Relaxed surfaces of Pd4RhLi5In6 (F-43m)

Miller indices refer to the conventional cell with roughly a = 12.8 Å. A slab's termination, or an adsorbate's site, needn't be the most stable one. Unless it was free, the lattice is the bulk crystal's, which may come from another functional.

A (110) slab (24 In, 20 Li, 16 Pd and 4 Rh atoms), relaxed in RPBE with the first 32 atoms held:
64
Lattice="9.3094 0 0 0 13.1655 0 0 0 21.4408" pbc="T T F"
Li 4.655 8.27 9.438
In 4.655 11.436 9.379
In 0 11.554 9.449
Li 2.31 0 9.48
Li 7 0 9.48
In 4.655 1.661 9.475
Pd 2.338 3.291 9.487
Pd 6.971 3.291 9.487
In 4.655 4.971 9.546
Li 2.345 6.583 9.515
Li 6.965 6.583 9.515
In 0 8.244 9.52
Pd 2.317 9.874 9.508
Pd 6.993 9.874 9.508
Li 0 1.687 9.556
In 0 4.853 9.616
Pd 4.655 0 11.825
In 2.209 1.73 11.825
In 7.101 1.73 11.825
Rh 0 3.291 11.825
Li 4.655 3.316 11.825
Li 2.268 4.895 11.825
Li 7.041 4.895 11.825
Pd 0 6.598 11.825
Pd 4.655 6.583 11.825
In 2.376 8.194 11.825
In 6.934 8.194 11.825
Li 4.655 9.85 11.825
Rh 0 9.874 11.825
In 2.305 11.504 11.825
In 7.004 11.504 11.825
Pd 0 13.15 11.825
In 2.418 1.647 6.952
In 6.892 1.647 6.952
In 2.406 4.942 6.953
In 6.904 4.942 6.953
In 2.427 8.217 7.017
In 6.883 8.217 7.017
Li 0 3.281 7.119
Li 0 9.777 7.128
Li 2.567 11.49 7.097
Li 6.742 11.49 7.097
Pd 4.655 0.063 7.298
Rh 4.655 3.347 7.34
Pd 4.655 6.574 7.312
Pd 0 6.523 7.372
Rh 4.655 9.651 7.403
Pd 0 0.307 7.468
Li 0 1.769 14.029
Pd 2.391 3.399 13.954
Pd 6.919 3.399 13.954
Pd 2.313 9.905 14.01
Pd 6.997 9.905 14.01
In 0 4.812 14.075
In 4.655 4.949 14.227
Li 4.655 8.305 14.152
In 0 11.529 14.245
In 4.655 1.748 14.307
Li 2.278 6.523 14.304
Li 7.032 6.523 14.304
In 0 8.307 14.267
Li 2.448 13.12 14.296
Li 6.861 13.12 14.296
In 4.655 11.289 14.504

A (110) slab (24 In, 20 Li, 16 Pd and 4 Rh atoms), relaxed in RPBE with the first 32 atoms held:
64
Lattice="9.3094 0 0 0 13.1655 0 0 0 21.4408" pbc="T T F"
In 2.418 1.647 5.702
In 6.892 1.647 5.702
In 2.406 4.942 5.703
In 6.904 4.942 5.703
In 2.427 8.217 5.767
In 6.883 8.217 5.767
Li 2.567 11.49 5.847
Li 6.742 11.49 5.847
Li 0 3.281 5.869
Li 0 9.777 5.878
Pd 4.655 0.063 6.048
Rh 4.655 3.347 6.09
Pd 0 6.523 6.122
Pd 4.655 6.574 6.062
Pd 0 0.307 6.218
Rh 4.655 9.651 6.153
In 4.655 11.436 8.129
Li 2.31 0 8.23
Li 7 0 8.23
In 4.655 1.661 8.225
Pd 2.338 3.291 8.237
Pd 6.971 3.291 8.237
Li 4.655 8.27 8.188
In 0 11.554 8.199
Li 0 1.687 8.306
In 4.655 4.971 8.296
Li 2.345 6.583 8.265
Li 6.965 6.583 8.265
In 0 8.244 8.27
Pd 2.317 9.874 8.258
Pd 6.993 9.874 8.258
In 0 4.853 8.366
Rh 0 9.935 10.394
Pd 4.655 13.115 10.373
Rh 0 3.221 10.476
In 2.252 1.673 10.576
In 7.057 1.673 10.576
Li 4.655 3.328 10.617
Li 2.279 4.922 10.55
Li 7.031 4.922 10.55
Pd 0 6.576 10.601
Pd 4.655 6.629 10.567
Li 4.655 9.865 10.619
In 2.32 11.542 10.582
In 6.99 11.542 10.582
Pd 0 13.159 10.599
In 2.329 8.173 10.651
In 6.981 8.173 10.651
Li 0 1.77 12.729
Pd 2.42 3.375 12.676
Pd 6.89 3.375 12.676
In 0 4.733 12.746
Pd 2.332 9.942 12.776
Pd 6.977 9.942 12.776
Li 4.655 8.322 12.938
In 4.655 1.679 13.028
In 4.655 4.962 12.989
In 0 8.353 12.986
In 0 11.503 12.974
Li 2.233 6.485 13.098
Li 7.076 6.485 13.098
Li 2.39 13.13 13.119
Li 6.92 13.13 13.119
In 4.655 11.385 13.233

A (110) slab (24 In, 20 Li, 16 Pd and 4 Rh atoms), relaxed in RPBE with the first 32 atoms held:
64
Lattice="9.3094 0 0 0 13.1655 0 0 0 21.4408" pbc="T T F"
In 4.655 11.289 5.687
In 4.655 1.748 5.884
Li 2.278 6.523 5.887
Li 7.032 6.523 5.887
In 0 8.307 5.924
In 0 11.529 5.946
Li 2.448 13.12 5.895
Li 6.861 13.12 5.895
In 4.655 4.949 5.964
Li 4.655 8.305 6.039
In 0 4.812 6.116
Li 0 1.769 6.162
Pd 2.391 3.399 6.237
Pd 6.919 3.399 6.237
Pd 2.313 9.905 6.181
Pd 6.997 9.905 6.181
Pd 4.655 0 8.366
In 2.209 1.73 8.366
In 7.101 1.73 8.366
Rh 0 3.291 8.366
Li 4.655 3.316 8.366
Li 2.268 4.895 8.366
Li 7.041 4.895 8.366
Pd 0 6.598 8.366
Pd 4.655 6.583 8.366
In 2.376 8.194 8.366
In 6.934 8.194 8.366
Li 4.655 9.85 8.366
Rh 0 9.874 8.366
In 2.305 11.504 8.366
In 7.004 11.504 8.366
Pd 0 13.15 8.366
Li 0 1.763 10.526
In 4.655 1.701 10.584
In 0 4.829 10.574
In 4.655 4.965 10.577
In 0 8.242 10.624
Li 4.655 8.156 10.588
Pd 2.325 3.31 10.672
Pd 6.984 3.31 10.672
Li 2.323 6.535 10.707
Li 6.986 6.535 10.707
Pd 2.305 9.861 10.726
Pd 7.004 9.861 10.726
Li 2.275 0.069 10.831
Li 7.035 0.069 10.831
In 0 11.537 10.762
In 4.655 11.453 10.766
Pd 0 0.374 12.675
Rh 4.655 9.562 12.657
Pd 4.655 0.154 12.796
Rh 4.655 3.345 12.787
Pd 0 6.534 12.8
Pd 4.655 6.541 12.822
Li 0 9.729 13.046
Li 0 3.282 13.055
Li 2.65 11.451 13.101
Li 6.66 11.451 13.101
In 2.418 1.693 13.25
In 6.891 1.693 13.25
In 2.406 4.927 13.239
In 6.903 4.927 13.239
In 2.424 8.18 13.164
In 6.885 8.18 13.164

A (110) slab with C added as an adsorbate (1 C, 24 In, 20 Li, 16 Pd and 4 Rh atoms), relaxed in RPBE with the first 32 atoms held:
65
Lattice="9.3094 0 0 0 13.1655 0 0 0 21.4408" pbc="T T F"
In 4.655 11.289 5.687
In 4.655 1.748 5.884
Li 2.278 6.523 5.887
Li 7.032 6.523 5.887
In 0 8.307 5.924
In 0 11.529 5.946
Li 2.448 13.12 5.895
Li 6.861 13.12 5.895
In 4.655 4.949 5.964
Li 4.655 8.305 6.039
In 0 4.812 6.116
Li 0 1.769 6.162
Pd 2.391 3.399 6.237
Pd 6.919 3.399 6.237
Pd 2.313 9.905 6.181
Pd 6.997 9.905 6.181
Pd 4.655 0 8.366
In 2.209 1.73 8.366
In 7.101 1.73 8.366
Rh 0 3.291 8.366
Li 4.655 3.316 8.366
Li 2.268 4.895 8.366
Li 7.041 4.895 8.366
Pd 0 6.598 8.366
Pd 4.655 6.583 8.366
In 2.376 8.194 8.366
In 6.934 8.194 8.366
Li 4.655 9.85 8.366
Rh 0 9.874 8.366
In 2.305 11.504 8.366
In 7.004 11.504 8.366
Pd 0 13.15 8.366
Li 0 1.769 10.519
In 4.655 1.681 10.609
In 0 4.84 10.575
In 4.655 4.953 10.568
In 0 8.248 10.615
Li 4.655 8.17 10.62
Pd 2.326 3.313 10.654
Pd 6.984 3.313 10.654
Li 2.334 6.529 10.697
Li 6.975 6.529 10.697
Pd 2.341 9.861 10.737
Pd 6.968 9.861 10.737
In 4.655 11.448 10.7
Li 2.256 0.085 10.818
Li 7.054 0.085 10.818
In 0 11.518 10.79
Pd 0 0.389 12.664
Rh 4.655 3.319 12.779
Pd 0 6.538 12.806
Pd 4.655 6.514 12.822
Rh 4.655 9.655 12.859
Pd 4.655 0.159 12.962
Li 0 3.287 13.043
In 2.409 8.144 13.13
In 6.901 8.144 13.13
Li 0 9.653 13.057
Li 2.465 11.537 13.12
Li 6.844 11.537 13.12
In 2.403 1.708 13.248
In 6.907 1.708 13.248
In 2.411 4.913 13.22
In 6.899 4.913 13.22
C 4.655 11.406 13.325
